Relaxed surfaces of PtCr2O6 (P42/mnm)

Miller indices refer to the conventional cell with roughly a = 4.4 Å, c = 9.0 Å. A slab's termination, or an adsorbate's site, needn't be the most stable one. Unless it was free, the lattice is the bulk crystal's, which may come from another functional.

A (110) slab (16 Cr, 48 O and 8 Pt atoms, net moment 28 μB), relaxed in r2SCAN:
72
Lattice="6.3003 0 0 0 8.987 0 0 0 26.2302" pbc="T T F"
O 0 2.922 7.141
O 0 6.065 7.141
O 0 0 7.223
Cr 0 1.513 8.199
O 1.934 1.578 8.244
O 4.366 1.578 8.244
O 1.934 7.409 8.244
O 4.366 7.409 8.244
Cr 0 7.474 8.199
Pt 3.15 0 8.284
O 1.98 4.494 8.328
O 4.321 4.494 8.328
Pt 0 4.494 8.361
Cr 3.15 2.995 8.547
Cr 3.15 5.992 8.547
O 0 0 9.512
O 0 2.905 9.588
O 0 6.082 9.588
O 3.15 2.944 10.331
O 3.15 6.043 10.331
O 3.15 0 10.433
Pt 0 0 11.464
O 1.254 1.539 11.51
O 5.046 1.539 11.51
Cr 0 2.996 11.485
O 1.187 4.494 11.516
O 5.113 4.494 11.516
Cr 0 5.991 11.485
O 1.254 7.448 11.51
O 5.046 7.448 11.51
Cr 3.15 1.453 11.583
Pt 3.15 4.494 11.586
Cr 3.15 7.534 11.583
O 3.15 0 12.791
O 3.15 2.94 12.822
O 3.15 6.047 12.822
O 0 0 13.44
O 0 2.94 13.408
O 0 6.047 13.408
Cr 0 1.453 14.647
Pt 0 4.494 14.644
Cr 0 7.534 14.647
O 1.896 1.539 14.72
O 4.405 1.539 14.72
Cr 3.15 2.996 14.745
O 1.963 4.494 14.714
O 4.337 4.494 14.714
Cr 3.15 5.991 14.745
O 1.896 7.448 14.72
O 4.405 7.448 14.72
Pt 3.15 0 14.766
O 0 0 15.797
O 0 2.944 15.9
O 0 6.043 15.9
O 3.15 2.905 16.642
O 3.15 6.082 16.642
O 3.15 0 16.718
Cr 0 2.995 17.683
Cr 0 5.992 17.683
Pt 0 0 17.946
O 1.17 4.494 17.902
Pt 3.15 4.494 17.869
O 5.13 4.494 17.902
Cr 3.15 1.513 18.031
O 1.216 1.578 17.986
O 5.084 1.578 17.986
O 1.216 7.409 17.986
O 5.084 7.409 17.986
Cr 3.15 7.474 18.031
O 3.15 0 19.007
O 3.15 2.922 19.089
O 3.15 6.065 19.089

A (101) slab (12 Cr, 36 O and 6 Pt atoms, net moment 24 μB), relaxed in r2SCAN:
54
Lattice="4.455 0 0 0 10.0306 0 0 0 25.22" pbc="T T F"
O 1.755 1.8 6.845
O 0.472 6.816 6.845
O 3.454 4.081 7.086
O 3.229 9.096 7.086
Cr 2.3 0.385 7.602
Cr 4.383 5.401 7.602
Pt 2.32 3.073 8.492
Pt 4.362 8.088 8.492
O 3.376 1.395 8.605
O 1.249 4.779 8.556
O 3.307 6.411 8.605
O 0.979 9.794 8.556
O 1.001 2.388 9.859
O 1.226 7.404 9.859
Cr 0.072 0.722 10.02
O 3.165 4.1 9.985
Cr 2.155 5.737 10.02
O 3.518 9.115 9.985
O 1.332 0.043 11.175
O 0.895 5.058 11.175
O 3.597 1.701 11.334
Cr 0.025 3.376 11.257
O 3.085 6.716 11.334
Cr 2.202 8.391 11.257
Pt 2.228 1.058 12.61
O 1.312 2.826 12.555
Pt 0 6.073 12.61
O 0.915 7.842 12.555
O 3.54 4.305 12.665
O 3.143 9.32 12.665
O 0.858 0.415 13.886
O 1.37 5.43 13.886
O 3.123 2.073 14.045
Cr 2.253 3.755 13.963
O 3.56 7.088 14.045
Cr 4.43 8.771 13.963
Cr 4.383 1.394 15.2
O 0.937 3.031 15.235
Cr 2.3 6.409 15.2
O 1.29 8.047 15.235
O 3.229 4.743 15.361
O 3.454 9.758 15.361
O 1.079 0.721 16.615
O 1.148 5.736 16.615
O 3.476 2.352 16.664
Pt 0.093 4.059 16.728
O 3.206 7.368 16.664
Pt 2.135 9.074 16.728
Cr 2.155 1.731 17.618
Cr 0.072 6.746 17.618
O 1.226 3.05 18.134
O 1.001 8.066 18.134
O 2.7 0.316 18.375
O 3.983 5.331 18.375

A (111) slab (16 Cr, 48 O and 8 Pt atoms, net moment 30 μB), relaxed in r2SCAN with the first 28 atoms held:
72
Lattice="6.3003 0 0 3.1502 9.5231 0 0 0 25.8831" pbc="T T F"
Cr 6.3 8.845 10.81
O 4.4 8.898 10.829
O 8.201 8.898 10.829
O 3.15 4.029 11.136
Cr 6.3 0.751 11.311
O 6.3 7.046 11.438
O 1.188 2.156 11.804
Pt 3.15 2.156 11.804
O 5.112 2.156 11.804
O 3.15 6.79 12.169
Cr 6.3 3.562 12.296
O 3.15 0.284 12.472
O 5.051 4.938 12.779
O 7.55 4.938 12.779
Cr 3.15 4.992 12.797
O 6.3 0.069 13.086
Pt 6.3 6.397 13.29
O 3.15 3.202 13.495
Cr 3.15 7.802 13.783
O 5.051 7.856 13.802
O 7.55 7.856 13.802
O 6.3 2.987 14.109
Cr 6.3 9.232 14.284
O 3.15 6.004 14.411
O 1.962 1.114 14.777
O 4.338 1.114 14.777
Pt 6.3 1.114 14.777
O 6.3 5.748 15.142
O 6.727 2.309 7.125
O 4.728 1.015 7.268
O 3.223 5.31 7.505
O 2.2 0.408 7.712
Cr 0.362 0.685 7.786
Pt 7.132 8.928 8.007
O 6.387 5.148 8.226
O 9.064 8.395 8.347
Cr 3.358 1.804 8.44
O 2.158 3.234 8.77
O 4.484 3.309 8.811
Pt 6.462 3.286 8.822
Cr 3.253 4.776 8.959
O 6.275 7.719 9.204
O 6.438 1.381 9.459
O 4.396 6 9.771
Cr 6.331 5.99 9.784
O 8.248 5.967 9.759
O 3.173 1.146 10.114
Pt 3.124 7.483 10.25
O 6.33 4.262 10.543
Cr 3.151 2.523 15.197
O 3.15 8.761 15.438
O 1.893 3.864 15.739
O 4.407 3.865 15.737
Cr 6.301 3.992 15.834
O 6.3 8.473 16.046
Pt 3.15 5.291 16.291
O 6.299 2.139 16.527
Cr 6.3 6.652 16.875
O 4.376 6.758 16.862
O 8.224 6.757 16.861
O 3.15 1.84 17.026
Cr 3.15 8.184 17.106
O 6.299 4.912 17.374
Pt 6.3 9.458 17.735
O 4.321 9.454 17.858
O 8.28 9.453 17.859
O 3.15 4.45 18.095
Cr 6.3 1.442 18.233
O 6.3 7.615 18.387
Cr 3.15 2.793 18.485
O 1.632 2.283 19.084
O 4.667 2.283 19.085

A (210) slab (24 Cr, 72 O and 12 Pt atoms, net moment 48 μB), relaxed in r2SCAN with the first 48 atoms held:
108
Lattice="8.987 0 0 0 9.9617 0 0 0 26.8188" pbc="T T F"
O 1.546 2.799 11.125
O 7.441 2.799 11.125
O 4.494 2.858 11.144
O 2.947 7.368 11.33
O 6.04 7.368 11.33
O 0 7.349 11.389
Pt 0 3.985 11.52
Cr 3.004 3.985 11.52
Cr 5.983 3.985 11.52
O 0 0.62 11.651
O 2.947 0.601 11.709
O 6.04 0.601 11.709
O 4.494 5.112 11.896
O 1.546 5.17 11.915
O 7.441 5.17 11.915
Cr 1.489 6.973 12.516
Pt 4.494 6.973 12.516
Cr 7.498 6.973 12.516
O 1.546 8.776 13.117
O 4.494 8.835 13.137
O 7.441 8.776 13.117
O 2.947 3.384 13.323
O 6.04 3.384 13.323
O 0 3.364 13.381
Pt 0 0 13.512
Cr 3.004 0 13.512
Cr 5.983 0 13.512
O 0 6.598 13.643
O 2.947 6.578 13.702
O 6.04 6.578 13.702
O 4.494 1.127 13.888
O 1.546 1.186 13.907
O 7.441 1.186 13.907
Cr 1.489 2.989 14.508
Pt 4.494 2.989 14.508
Cr 7.498 2.989 14.508
O 1.546 4.791 15.109
O 4.494 4.85 15.129
O 7.441 4.791 15.109
O 2.947 9.361 15.315
O 6.04 9.361 15.315
O 0 9.341 15.374
Pt 0 5.977 15.505
Cr 3.004 5.977 15.505
Cr 5.983 5.977 15.505
O 0 2.613 15.636
O 2.947 2.593 15.694
O 6.04 2.593 15.694
O 1.678 1.125 6.882
O 7.309 1.125 6.882
O 4.494 0.967 7.082
Pt 0 2.138 7.424
O 2.902 5.437 7.394
O 6.085 5.437 7.394
O 0 5.344 7.476
Cr 3.041 1.878 7.625
Cr 5.946 1.878 7.625
O 4.494 3.179 7.711
O 1.603 3.247 7.836
O 7.384 3.247 7.836
Cr 1.519 5.019 8.387
Cr 7.468 5.019 8.387
Pt 4.494 4.995 8.514
O 1.563 6.877 9.016
O 7.424 6.877 9.016
O 4.494 6.883 9.104
O 2.957 1.395 9.332
O 6.03 1.395 9.332
O 0 1.356 9.375
Pt 0 7.991 9.518
Cr 3 7.931 9.641
Cr 5.987 7.931 9.641
O 0 4.632 9.66
O 2.918 4.601 9.7
O 6.069 4.601 9.7
O 4.494 9.116 9.8
O 1.575 9.183 9.822
O 7.412 9.183 9.822
Cr 1.461 1.006 10.531
Pt 4.494 0.984 10.535
Cr 7.526 1.006 10.531
O 4.494 7.089 15.876
O 1.539 7.161 15.873
O 7.448 7.161 15.873
Pt 4.494 8.939 16.489
Cr 1.494 8.893 16.595
Cr 7.493 8.893 16.595
O 1.58 0.766 17.243
O 4.494 0.819 17.188
O 7.407 0.766 17.243
O 2.886 5.361 17.264
O 6.101 5.361 17.264
Cr 3.021 1.99 17.382
Cr 5.966 1.99 17.382
O 0 5.435 17.414
Pt 0 1.908 17.621
O 2.903 8.533 17.624
O 6.084 8.533 17.624
O 0 8.596 17.581
O 4.494 3.016 18.066
O 1.59 3.042 18.157
O 7.397 3.042 18.157
Pt 4.494 5.114 18.42
Cr 1.462 4.79 18.562
Cr 7.525 4.79 18.562
O 0 4.754 19.601
O 2.822 5.044 19.573
O 6.165 5.044 19.573
